Relaxed surfaces of V6O11 (P-1)

Miller indices refer to the conventional cell with roughly a = 5.5 Å, b = 7.0 Å, c = 9.6 Å, alpha = 90.0°, beta = 79.5°, gamma = 70.9°. A slab's termination, or an adsorbate's site, needn't be the most stable one. Unless it was free, the lattice is the bulk crystal's, which may come from another functional.

A (103) slab with CO added as an adsorbate (1 C, 67 O and 36 V atoms, net moment 48 μB), relaxed in r2SCAN+U with the first 32 atoms held:
104
Lattice="6.9589 0 0 2.04 16.8892 0 0 0 23.1497" pbc="T T F"
O 6.461 0.401 5.915
O 2.122 10.463 6.154
O 7.369 3.513 6.293
O 3.191 12.983 6.408
O 4.312 15.682 6.516
O 2.884 1.655 6.722
O 4.189 4.328 6.691
O 1.983 5.606 6.804
V 2.336 3.574 6.878
O 5.523 7.027 6.92
O 3.259 8.094 7.021
V 5.852 3.438 7.104
O 6.71 9.721 7.228
V 2.646 11.596 7.238
V 3.729 6.231 7.281
O 4.471 10.718 7.311
V 7.18 6.105 7.393
O 5.66 13.325 7.354
V 6.305 0.158 7.468
V 1.575 9.042 7.464
V 3.95 14.346 7.457
V 2.878 0.246 7.631
V 4.98 8.874 7.552
O 7.91 12.301 7.662
V 6.141 11.519 7.808
O 6.612 16.147 7.764
V 7.294 14.185 7.897
O 2.064 15.128 7.931
O 5.564 1.943 8.036
O 6.434 4.723 8.339
O 1.072 0.627 8.427
O 7.829 7.516 8.462
O 2.315 3.4 8.723
O 2.235 10.197 8.741
O 3.725 6.087 8.983
O 3.414 12.831 8.97
O 4.495 15.451 9.085
O 4.948 8.751 9.257
O 3.508 0.978 9.489
O 6.018 11.441 9.532
O 6.892 14.235 9.706
V 2.703 15.984 9.738
V 1.721 1.922 9.851
O 7.906 16.884 9.878
V 5.265 1.861 10.039
V 6.169 16.007 9.994
O 6.989 2.664 10.128
O 4.74 3.723 10.097
V 3.009 4.563 10.112
O 1.289 5.416 10.237
V 6.491 4.559 10.347
V 7.814 7.3 10.303
O 6.057 6.439 10.403
O 7.32 9.197 10.528
V 4.353 7.324 10.569
O 2.607 8.132 10.553
V 2.083 9.995 10.601
V 3.222 12.736 10.647
V 5.624 9.915 10.822
O 1.489 11.865 10.776
V 6.69 12.757 10.907
O 2.499 14.507 10.946
O 1.336 0.408 11.118
O 3.846 10.886 11.159
O 2.402 3.113 11.394
O 4.893 13.285 11.576
O 3.631 5.775 11.659
O 5.978 15.909 11.677
O 5.114 1.664 11.905
O 5.035 8.454 11.95
O 6.474 4.353 12.193
O 6.283 11.229 12.225
O 0.901 7.13 12.3
O 1.798 9.922 12.612
O 7.331 13.616 12.721
V 1.209 0.343 12.842
V 2.097 14.565 12.751
O 2.781 12.603 12.896
V 4.475 11.635 13.005
O 8.439 16.448 12.99
V 2.369 2.989 13.097
V 5.773 2.822 13.181
V 8.007 11.7 13.181
V 5.443 14.411 13.193
O 2.879 1.143 13.34
V 7.12 5.765 13.273
O 3.731 15.425 13.298
V 4.707 0.268 13.411
O 0.639 2.141 13.421
V 3.616 5.633 13.362
V 1.509 8.413 13.512
O 4.091 3.766 13.632
O 1.826 4.835 13.73
O 5.355 6.269 13.871
O 3.134 7.503 13.93
V 5.018 8.313 13.904
O 4.478 10.211 13.919
O 5.081 13.073 14.137
O 6.2 15.768 14.244
O 6.981 8.316 14.37
O 5.23 1.399 14.498
O 7.843 11.443 14.734
C 4.822 8.437 16.095
O 4.747 8.543 17.211

A (103) slab with CO added as an adsorbate (1 C, 67 O and 36 V atoms, net moment 48 μB), relaxed in r2SCAN+U with the first 32 atoms held:
104
Lattice="6.9589 0 0 2.04 16.8892 0 0 0 23.1497" pbc="T T F"
O 6.461 0.401 5.915
O 2.122 10.463 6.154
O 7.369 3.513 6.293
O 3.191 12.983 6.408
O 4.312 15.682 6.516
O 2.884 1.655 6.722
O 4.189 4.328 6.691
O 1.983 5.606 6.804
V 2.336 3.574 6.878
O 5.523 7.027 6.92
O 3.259 8.094 7.021
V 5.852 3.438 7.104
O 6.71 9.721 7.228
V 2.646 11.596 7.238
V 3.729 6.231 7.281
O 4.471 10.718 7.311
V 7.18 6.105 7.393
O 5.66 13.325 7.354
V 6.305 0.158 7.468
V 1.575 9.042 7.464
V 3.95 14.346 7.457
V 2.878 0.246 7.631
V 4.98 8.874 7.552
O 7.91 12.301 7.662
V 6.141 11.519 7.808
O 6.612 16.147 7.764
V 7.294 14.185 7.897
O 2.064 15.128 7.931
O 5.564 1.943 8.036
O 6.434 4.723 8.339
O 1.072 0.627 8.427
O 7.829 7.516 8.462
O 2.315 3.397 8.724
O 2.229 10.192 8.749
O 3.729 6.079 8.985
O 3.408 12.826 8.977
O 4.495 15.45 9.084
O 4.952 8.749 9.255
O 3.508 0.978 9.488
O 6.011 11.451 9.533
O 6.895 14.24 9.703
V 2.702 15.982 9.738
V 1.721 1.918 9.852
O 7.907 16.885 9.876
V 5.269 1.862 10.04
V 6.168 16.011 9.994
O 6.993 2.661 10.124
O 4.745 3.722 10.101
V 3.011 4.554 10.111
O 1.298 5.418 10.239
V 6.501 4.558 10.344
V 7.823 7.306 10.329
O 6.065 6.442 10.419
V 4.346 7.298 10.529
O 2.619 8.14 10.542
O 7.318 9.196 10.523
V 2.082 9.988 10.626
V 3.22 12.735 10.656
V 5.631 9.937 10.795
O 1.477 11.859 10.791
V 6.679 12.768 10.902
O 2.497 14.507 10.947
O 1.336 0.405 11.118
O 3.842 10.877 11.173
O 2.406 3.105 11.392
O 4.89 13.296 11.563
O 3.63 5.77 11.652
O 5.978 15.916 11.675
O 5.123 1.663 11.909
O 5.038 8.459 11.922
O 6.497 4.346 12.189
O 6.272 11.231 12.22
O 0.946 7.171 12.313
O 1.767 9.907 12.637
O 7.325 13.623 12.705
V 1.212 0.336 12.843
V 2.097 14.563 12.752
O 2.779 12.596 12.893
V 4.472 11.601 13.019
O 8.442 16.445 12.989
V 2.372 2.981 13.096
V 5.787 2.82 13.183
V 7.154 5.786 13.228
V 7.998 11.71 13.151
V 5.441 14.402 13.188
O 2.883 1.136 13.339
O 3.732 15.419 13.298
V 4.708 0.264 13.411
O 0.646 2.133 13.425
V 3.631 5.609 13.354
O 4.096 3.753 13.627
O 1.834 4.832 13.717
V 1.525 8.447 13.675
O 5.378 6.227 13.82
V 5.022 8.252 13.759
O 4.47 10.189 13.935
O 3.195 7.487 13.964
O 5.078 13.061 14.128
O 6.202 15.761 14.238
O 6.905 8.272 14.377
O 5.234 1.394 14.496
O 7.806 11.515 14.717
C 2.146 9.539 15.55
O 2.462 9.865 16.579

A (103) slab with CO added as an adsorbate (1 C, 67 O and 36 V atoms, net moment 48 μB), relaxed in r2SCAN+U with the first 32 atoms held:
104
Lattice="6.9589 0 0 2.04 16.8892 0 0 0 23.1497" pbc="T T F"
O 6.461 0.401 5.915
O 2.122 10.463 6.154
O 7.369 3.513 6.293
O 3.191 12.983 6.408
O 4.312 15.682 6.516
O 2.884 1.655 6.722
O 4.189 4.328 6.691
O 1.983 5.606 6.804
V 2.336 3.574 6.878
O 5.523 7.027 6.92
O 3.259 8.094 7.021
V 5.852 3.438 7.104
O 6.71 9.721 7.228
V 2.646 11.596 7.238
V 3.729 6.231 7.281
O 4.471 10.718 7.311
V 7.18 6.105 7.393
O 5.66 13.325 7.354
V 6.305 0.158 7.468
V 1.575 9.042 7.464
V 3.95 14.346 7.457
V 2.878 0.246 7.631
V 4.98 8.874 7.552
O 7.91 12.301 7.662
V 6.141 11.519 7.808
O 6.612 16.147 7.764
V 7.294 14.185 7.897
O 2.064 15.128 7.931
O 5.564 1.943 8.036
O 6.434 4.723 8.339
O 1.072 0.627 8.427
O 7.829 7.516 8.462
O 2.308 3.405 8.718
O 2.228 10.189 8.748
O 3.718 6.088 8.985
O 3.412 12.828 8.974
O 4.499 15.451 9.082
O 4.942 8.752 9.256
O 3.52 0.985 9.505
O 6.015 11.451 9.535
O 6.9 14.238 9.705
V 2.709 15.985 9.731
V 1.722 1.917 9.843
O 7.909 16.882 9.875
V 6.179 16.015 9.988
V 5.272 1.853 10.134
O 6.987 2.68 10.118
O 4.739 3.731 10.08
V 3.011 4.555 10.105
O 1.279 5.41 10.237
V 6.486 4.556 10.317
V 7.805 7.296 10.321
O 6.044 6.432 10.408
V 4.33 7.307 10.538
O 7.311 9.19 10.532
O 2.597 8.129 10.563
V 2.075 9.997 10.618
V 3.225 12.736 10.652
V 5.625 9.942 10.8
O 1.486 11.864 10.777
V 6.691 12.766 10.91
O 2.499 14.511 10.949
O 1.342 0.397 11.107
O 3.839 10.886 11.167
O 2.405 3.103 11.373
O 4.898 13.301 11.564
O 3.604 5.779 11.655
O 5.996 15.928 11.674
O 5.158 1.699 11.918
O 5.023 8.461 11.924
O 6.462 4.31 12.172
O 6.277 11.235 12.226
O 0.877 7.106 12.33
O 1.772 9.913 12.619
O 7.336 13.625 12.715
V 2.107 14.564 12.746
V 1.242 0.33 12.827
O 2.779 12.612 12.896
V 4.474 11.623 13.021
O 8.459 16.444 12.995
V 2.379 2.977 13.076
V 8.004 11.704 13.187
V 5.455 14.41 13.184
O 2.915 1.135 13.317
V 7.08 5.7 13.278
O 3.745 15.415 13.296
V 4.733 0.28 13.401
O 0.687 2.096 13.415
V 5.838 2.913 13.36
V 3.584 5.635 13.36
V 1.46 8.406 13.534
O 4.055 3.776 13.618
O 1.814 4.815 13.726
V 4.988 8.295 13.774
O 5.325 6.264 13.85
O 4.453 10.215 13.929
O 3.125 7.537 13.957
O 5.093 13.076 14.13
O 6.219 15.781 14.223
O 6.9 8.372 14.354
O 5.253 1.419 14.51
O 7.845 11.475 14.741
C 6.401 3.907 15.211
O 6.548 4.109 16.311

A (103) slab with CO added as an adsorbate (1 C, 67 O and 36 V atoms, net moment 48 μB), relaxed in r2SCAN+U with the first 32 atoms held:
104
Lattice="6.9589 0 0 2.04 16.8892 0 0 0 23.1497" pbc="T T F"
O 6.461 0.401 5.915
O 2.122 10.463 6.154
O 7.369 3.513 6.293
O 3.191 12.983 6.408
O 4.312 15.682 6.516
O 2.884 1.655 6.722
O 4.189 4.328 6.691
O 1.983 5.606 6.804
V 2.336 3.574 6.878
O 5.523 7.027 6.92
O 3.259 8.094 7.021
V 5.852 3.438 7.104
O 6.71 9.721 7.228
V 2.646 11.596 7.238
V 3.729 6.231 7.281
O 4.471 10.718 7.311
V 7.18 6.105 7.393
O 5.66 13.325 7.354
V 6.305 0.158 7.468
V 1.575 9.042 7.464
V 3.95 14.346 7.457
V 2.878 0.246 7.631
V 4.98 8.874 7.552
O 7.91 12.301 7.662
V 6.141 11.519 7.808
O 6.612 16.147 7.764
V 7.294 14.185 7.897
O 2.064 15.128 7.931
O 5.564 1.943 8.036
O 6.434 4.723 8.339
O 1.072 0.627 8.427
O 7.829 7.516 8.462
O 2.316 3.402 8.724
O 2.233 10.193 8.746
O 3.725 6.08 8.986
O 3.402 12.84 8.984
O 4.495 15.451 9.086
O 4.948 8.748 9.256
O 3.509 0.98 9.486
O 6.014 11.447 9.532
O 6.895 14.24 9.702
V 1.722 1.918 9.847
V 2.697 15.965 9.757
O 7.908 16.887 9.876
V 5.27 1.859 10.035
V 6.169 16.01 9.993
O 6.993 2.664 10.12
O 4.741 3.725 10.102
V 3.01 4.557 10.116
O 1.293 5.418 10.246
V 6.497 4.554 10.342
V 7.817 7.306 10.308
O 6.062 6.442 10.412
V 4.343 7.3 10.536
O 7.321 9.197 10.528
O 2.613 8.136 10.554
V 2.088 10.004 10.609
V 3.211 12.764 10.666
V 5.627 9.939 10.796
O 1.481 11.863 10.776
V 6.688 12.765 10.902
O 2.496 14.523 10.995
O 1.34 0.411 11.109
O 3.844 10.885 11.164
O 2.406 3.107 11.395
O 4.897 13.303 11.561
O 3.63 5.778 11.669
O 5.993 15.925 11.676
O 5.124 1.665 11.909
O 5.037 8.459 11.928
O 6.485 4.337 12.189
O 6.277 11.228 12.22
O 0.917 7.135 12.317
O 1.787 9.915 12.621
O 7.32 13.612 12.687
V 1.222 0.345 12.832
O 2.783 12.583 12.883
V 2.103 14.541 12.869
V 4.477 11.608 13.016
O 8.457 16.462 12.991
V 2.379 2.985 13.099
V 5.781 2.812 13.187
V 8.003 11.697 13.166
V 5.457 14.402 13.174
O 2.89 1.142 13.34
V 7.137 5.743 13.255
O 3.769 15.443 13.282
V 4.722 0.263 13.405
O 0.649 2.139 13.424
V 3.63 5.628 13.373
V 1.501 8.416 13.548
O 4.101 3.765 13.633
O 1.835 4.83 13.733
O 5.378 6.254 13.849
V 5.02 8.286 13.773
O 4.47 10.205 13.934
O 3.167 7.53 13.964
O 5.078 13.074 14.127
O 6.231 15.754 14.238
O 6.944 8.364 14.363
O 5.235 1.394 14.5
O 7.851 11.515 14.732
C 1.796 14.445 15.115
O 8.685 14.44 16.235

A (103) slab (66 O and 36 V atoms, net moment 48 μB), relaxed in r2SCAN+U with the first 32 atoms held:
102
Lattice="6.9589 0 0 2.04 16.8892 0 0 0 23.1497" pbc="T T F"
O 6.461 0.401 5.915
O 2.122 10.463 6.154
O 7.369 3.513 6.293
O 3.191 12.983 6.408
O 4.312 15.682 6.516
O 2.884 1.655 6.722
O 4.189 4.328 6.691
O 1.983 5.606 6.804
V 2.336 3.574 6.878
O 5.523 7.027 6.92
O 3.259 8.094 7.021
V 5.852 3.438 7.104
O 6.71 9.721 7.228
V 2.646 11.596 7.238
V 3.729 6.231 7.281
O 4.471 10.718 7.311
V 7.18 6.105 7.393
O 5.66 13.325 7.354
V 6.305 0.158 7.468
V 1.575 9.042 7.464
V 3.95 14.346 7.457
V 2.878 0.246 7.631
V 4.98 8.874 7.552
O 7.91 12.301 7.662
V 6.141 11.519 7.808
O 6.612 16.147 7.764
V 7.294 14.185 7.897
O 2.064 15.128 7.931
O 5.564 1.943 8.036
O 6.434 4.723 8.339
O 1.072 0.627 8.427
O 7.829 7.516 8.462
O 2.314 3.4 8.724
O 2.232 10.192 8.744
O 3.725 6.08 8.985
O 3.412 12.828 8.975
O 4.496 15.451 9.085
O 4.949 8.749 9.256
O 3.508 0.978 9.488
O 6.016 11.449 9.534
O 6.895 14.238 9.705
V 2.702 15.982 9.739
V 1.721 1.918 9.852
O 7.906 16.885 9.877
V 5.267 1.858 10.039
V 6.168 16.008 9.996
O 6.99 2.663 10.124
O 4.74 3.723 10.101
V 3.008 4.557 10.115
O 1.291 5.415 10.242
V 6.494 4.554 10.347
V 7.815 7.302 10.308
O 6.061 6.441 10.41
V 4.343 7.301 10.537
O 7.32 9.194 10.528
O 2.611 8.133 10.551
V 2.085 9.998 10.611
V 3.224 12.737 10.656
V 5.63 9.938 10.8
O 1.485 11.861 10.774
V 6.689 12.763 10.912
O 2.496 14.508 10.947
O 1.335 0.407 11.118
O 3.844 10.878 11.164
O 2.402 3.108 11.396
O 4.897 13.294 11.567
O 3.627 5.777 11.667
O 5.98 15.917 11.676
O 5.12 1.664 11.907
O 5.037 8.457 11.928
O 6.481 4.342 12.191
O 6.28 11.23 12.225
O 0.918 7.135 12.314
O 1.787 9.914 12.616
O 7.329 13.618 12.721
V 1.21 0.337 12.843
V 2.098 14.56 12.754
O 2.78 12.599 12.888
V 4.474 11.61 13.021
O 8.442 16.444 12.989
V 2.371 2.981 13.099
V 5.776 2.814 13.187
V 8.006 11.698 13.185
V 5.443 14.4 13.195
O 2.881 1.137 13.34
V 7.13 5.754 13.262
O 3.732 15.421 13.297
V 4.705 0.26 13.413
O 0.642 2.135 13.423
V 3.622 5.625 13.371
V 1.5 8.419 13.548
O 4.093 3.762 13.631
O 1.828 4.828 13.731
V 5.014 8.283 13.776
O 5.367 6.251 13.851
O 4.467 10.201 13.931
O 3.162 7.528 13.962
O 5.08 13.064 14.136
O 6.201 15.763 14.244
O 6.943 8.341 14.361
O 5.23 1.393 14.498
O 7.849 11.454 14.737
